Relaxed point defects in Cu2Ga2Se3S (C2)

Each is one defect in a periodic cell, named by the atoms that it adds and removes. Nearby atoms may have rearranged, and its site needn't be the most stable one. Unless it was free, the lattice is the bulk crystal's, which may come from another functional.

Ga in place of one S atom (Cu12Ga13S5Se18, charge -2, atomic moments summing to 0.6 μB), relaxed in r2SCAN:
48
Lattice="3.6471 -8.3133 4.9467 3.6471 8.3133 4.9467 -4.9415 0 9.8861" pbc="T T T"
Se 1.295 -1.516 3.732
Cu -0.581 -0.229 4.388
Se 3.538 1.374 4.939
Cu 1.768 2.888 5.641
Cu 1.9 -2.802 5.697
Se -0.042 1.341 6.106
Ga 4.201 -0.04 6.794
Ga 4.215 5.504 6.78
Ga 4.076 -5.757 6.85
Ga 2.404 -7.38 7.396
S 2.403 -1.385 7.391
S 2.406 4.187 7.385
Ga 0.733 -5.756 7.943
Ga 0.605 -0.044 7.998
Ga 0.595 5.497 8.002
Se 4.845 -4.155 8.635
Se -1.288 -1.405 8.649
Se 4.847 1.344 8.686
Se -1.265 4.105 8.653
Cu 2.911 -2.797 9.09
Cu -3.091 0.118 9.147
Cu 3.035 2.895 9.135
Se 1.068 -4.159 9.872
Se 1.269 1.372 9.851
Se 1.09 6.893 9.927
Cu 5.389 -0.224 10.406
Cu -0.53 2.807 10.548
Cu -0.684 -2.695 10.619
Se -2.379 1.389 11.046
Se 3.511 -1.52 11.056
Se 3.607 4.156 11.095
Ga 1.717 -5.57 11.689
Ga 1.743 -0.03 11.79
Ga 1.726 5.444 11.752
S -0.07 -6.912 12.332
S -0.069 -1.36 12.333
S -0.071 4.11 12.333
Ga -1.877 -0.027 12.888
Ga -1.866 5.45 12.919
Ga -1.854 -5.567 12.98
Se 2.243 1.393 13.627
Cu 0.546 -2.694 14.048
Cu 0.394 2.81 14.12
Se -1.233 6.898 14.746
Se -1.205 -4.162 14.802
Cu 2.951 0.112 15.522
Se 1.145 -1.405 16.019
Se 1.128 4.106 16.016

Ga in place of one Se atom (Cu12Ga13S6Se17, charge +3), relaxed in r2SCAN:
48
Lattice="3.6471 -8.3133 4.9467 3.6471 8.3133 4.9467 -4.9415 0 9.8861" pbc="T T T"
Se 1.168 -1.457 3.732
Se 1.148 4.03 3.747
Cu -0.702 -0.011 4.228
Se 3.546 -4.141 4.948
Se 3.617 1.309 4.934
Se 3.609 6.88 4.979
Cu 1.755 -2.711 5.699
Cu 1.836 2.743 5.671
Se -0.042 1.288 6.162
Ga 4.182 -5.629 6.76
Ga 4.186 -0.11 6.837
Ga 4.198 5.408 6.828
S 2.414 -6.994 7.423
S 2.382 4.087 7.422
S 2.387 -1.449 7.458
Ga 0.579 -5.679 8.017
Ga 0.565 -0.121 8.019
Ga 0.61 5.431 8.052
Se -1.286 -1.522 8.749
Se 4.77 1.293 8.727
Se -1.343 4.066 8.704
Cu -3.197 -0.148 8.951
Cu 2.973 -2.8 9.188
Cu 2.926 2.768 9.188
Se 1.166 -4.238 9.881
Se 1.14 1.278 9.937
Se 1.152 6.865 9.93
Cu -0.505 2.834 10.534
Cu -0.604 -2.832 10.657
Cu 5.43 0.011 10.665
Ga -2.386 1.261 10.835
Se 3.632 -1.507 11.111
Se 3.595 4.069 11.107
Ga 1.723 -5.661 11.755
Ga 1.771 -0.149 11.834
Ga 1.693 5.398 11.784
S -0.115 -6.93 12.411
S -0.016 -1.525 12.375
S -0.125 4.054 12.391
Ga -1.978 -5.618 12.996
Ga -1.813 -0.185 12.961
Ga -1.926 5.428 12.975
Se 2.351 1.287 13.683
Cu 0.479 2.735 14.141
Cu 0.466 -2.799 14.162
Cu 3.013 0.002 15.633
Se 1.14 4.061 16.033
Se 1.138 -1.462 16.061

Ga in place of one Se atom (Cu12Ga13S6Se17, charge -1), relaxed in r2SCAN:
48
Lattice="3.6471 -8.3133 4.9467 3.6471 8.3133 4.9467 -4.9415 0 9.8861" pbc="T T T"
Se 1.158 -1.45 3.683
Se 1.238 4.008 3.793
Cu -0.679 -0.003 4.267
Se 3.645 6.855 4.942
Cu 1.772 -2.551 5.685
Cu 1.883 2.75 5.717
Se 0.094 -4.239 6.128
Se 0 1.303 6.174
Ga 4.098 -5.559 6.67
Ga 4.228 5.384 6.777
Ga 4.231 -0.107 6.857
S 2.391 -7.048 7.453
S 2.411 -1.418 7.495
S 2.395 4.102 7.452
Ga 0.635 -5.705 8.009
Ga 0.591 -0.099 8.049
Ga 0.559 5.408 8.026
Se -1.271 -1.502 8.683
Se 4.852 1.287 8.686
Cu 3.026 -2.845 9.162
Cu -3.111 -0.008 9.156
Cu 3.017 2.763 9.163
Se 1.176 -4.261 9.887
Se 1.172 1.372 9.883
Se 1.176 6.834 9.887
Cu -0.67 -2.847 10.612
Cu 5.465 -0.013 10.619
Cu -0.668 2.759 10.605
Se 3.618 -1.501 11.092
Se -2.514 1.294 11.091
Ga 1.758 -0.093 11.72
Ga 1.785 5.407 11.749
Ga 1.709 -5.704 11.768
S -0.049 -7.04 12.327
S -0.056 -1.411 12.272
S -0.046 4.099 12.318
Ga -1.878 -0.104 12.915
Ga -1.879 5.385 12.991
Ga -1.767 -5.557 13.114
Se 2.249 -4.233 13.648
Se 2.35 1.3 13.601
Cu 0.565 -2.548 14.088
Cu 0.472 2.753 14.056
Ga -1.29 -3.896 14.831
Se -1.295 1.269 14.83
Cu 3.041 -0.001 15.509
Se 1.113 4.008 15.982
Se 1.202 -1.443 16.089

Ga in place of one Se atom (Cu12Ga13S6Se17, charge -3), loosely relaxed in r2SCAN:
48
Lattice="3.6471 -8.3133 4.9467 3.6471 8.3133 4.9467 -4.9415 0 9.8861" pbc="T T T"
Se 1.14 -1.454 3.713
Se 1.176 4.026 3.784
Cu -0.707 -0.009 4.249
Se 3.644 1.237 4.946
Cu 1.773 -2.699 5.701
Cu 1.895 2.759 5.679
Se 0.004 1.311 6.149
Ga 4.068 -5.5 6.563
Ga 4.297 5.412 6.771
Ga 4.205 -0.163 6.857
S 2.505 4.085 7.404
S 2.372 -7.019 7.45
S 2.338 -1.429 7.456
Ga 0.619 -5.685 8
Ga 0.638 5.348 7.994
Ga 0.59 -0.064 8.056
Se 4.87 1.268 8.635
Se -1.266 -1.489 8.669
Se -1.305 4.082 8.681
Cu 2.997 -2.789 9.155
Cu -3.095 0.017 9.167
Cu 3.073 2.761 9.152
Se 1.173 -4.251 9.888
Se 1.176 1.437 9.884
Se 1.171 6.797 9.886
Cu -0.648 -2.79 10.618
Cu 5.45 0.011 10.609
Cu -0.719 2.751 10.627
Se 3.618 -1.492 11.105
Se -2.523 1.266 11.147
Se 3.657 4.085 11.099
Ga 1.759 -0.064 11.714
Ga 1.73 -5.685 11.776
Ga 1.709 5.348 11.78
S -0.024 -7.023 12.32
S 0.013 -1.431 12.316
S -0.158 4.086 12.368
Ga -1.856 -0.168 12.923
Ga -1.95 5.41 13.001
Ga -1.721 -5.503 13.205
Se 2.344 1.312 13.621
Cu 0.576 -2.698 14.073
Cu 0.454 2.759 14.094
Ga -1.298 -3.822 14.827
Se -1.296 6.878 14.828
Cu 3.054 -0.012 15.521
Se 1.171 4.028 15.988
Se 1.205 -1.453 16.062

Ga in place of one Se atom (Cu12Ga13S6Se17, charge -2, atomic moments summing to 0.6 μB), relaxed in r2SCAN:
48
Lattice="3.6471 -8.3133 4.9467 3.6471 8.3133 4.9467 -4.9415 0 9.8861" pbc="T T T"
Se 1.148 -1.449 3.697
Se 1.209 4.021 3.783
Cu -0.694 -0.004 4.253
Se 3.646 1.254 4.944
Cu 1.77 -2.638 5.691
Cu 1.89 2.757 5.691
Se 0.007 1.305 6.159
Ga 4.082 -5.535 6.613
Ga 4.261 5.404 6.773
Ga 4.216 -0.137 6.855
S 2.449 4.093 7.427
S 2.374 -7.03 7.453
S 2.373 -1.425 7.473
Ga 0.619 -5.692 8.005
Ga 0.607 5.381 8.008
Ga 0.589 -0.086 8.05
Se -1.275 -1.494 8.678
Se 4.86 1.274 8.659
Se -1.329 4.082 8.686
Cu 3.012 -2.814 9.158
Cu -3.105 0.01 9.16
Cu 3.044 2.756 9.154
Se 1.174 -4.254 9.888
Se 1.175 1.391 9.886
Se 1.174 6.816 9.887
Cu -0.66 -2.817 10.615
Cu 5.458 0.003 10.615
Cu -0.692 2.75 10.62
Se 3.623 -1.495 11.097
Se -2.516 1.276 11.12
Se 3.675 4.081 11.09
Ga 1.761 -0.085 11.723
Ga 1.729 -5.692 11.772
Ga 1.74 5.383 11.768
S -0.029 -7.027 12.321
S -0.021 -1.424 12.297
S -0.102 4.095 12.342
Ga -1.866 -0.139 12.919
Ga -1.915 5.406 12.997
Ga -1.741 -5.533 13.162
Se 2.342 1.304 13.615
Cu 0.576 -2.635 14.083
Cu 0.461 2.761 14.079
Ga -1.294 -3.861 14.83
Se -1.296 6.874 14.828
Cu 3.048 -0.006 15.52
Se 1.139 4.021 15.99
Se 1.203 -1.444 16.076

Ga in place of one Cu atom (Cu11Ga13S6Se18, charge +2), loosely relaxed in r2SCAN:
48
Lattice="3.6471 -8.3133 4.9467 3.6471 8.3133 4.9467 -4.9415 0 9.8861" pbc="T T T"
Se 1.207 -1.49 3.725
Se 1.195 4.096 3.742
Ga -0.641 -0.044 4.289
Se 3.638 -4.216 4.948
Se 3.662 1.352 4.966
Cu 1.857 2.784 5.637
Cu 1.834 -2.791 5.693
Se -0.015 1.326 6.18
Ga 4.178 5.385 6.738
Ga 4.292 -5.61 6.811
Ga 4.25 -0.106 6.822
S 2.421 -6.988 7.436
S 2.431 -1.437 7.39
S 2.399 4.082 7.414
Ga 0.577 5.4 7.914
Ga 0.535 -5.633 8.059
Ga 0.641 -0.174 8.069
Se -1.29 -1.458 8.692
Se 4.832 1.295 8.708
Se -1.277 4.072 8.68
Cu 2.989 -2.751 9.138
Cu -3.14 0.014 9.148
Cu 2.976 2.756 9.152
Se 1.172 -4.18 9.877
Se 1.165 1.33 9.88
Se 1.148 6.856 9.878
Cu -0.638 -2.75 10.623
Cu 5.492 -0.001 10.632
Cu -0.623 2.779 10.614
Se 3.62 -1.449 11.067
Se -2.473 1.304 11.073
Se 3.641 4.047 11.083
Ga 1.664 -5.6 11.76
Ga 1.723 -0.11 11.754
Ga 1.788 5.393 11.822
S -0.056 4.118 12.342
S -0.075 -6.967 12.367
S -0.076 -1.436 12.371
Ga -1.859 5.452 12.945
Ga -1.898 -5.653 12.967
Ga -1.808 -0.032 12.961
Se 2.339 1.296 13.633
Cu 0.513 -2.77 14.102
Cu 0.515 2.809 14.098
Se -1.296 6.885 14.823
Cu 3 0.039 15.573
Se 1.179 -1.466 16.022
Se 1.165 4.086 16.044
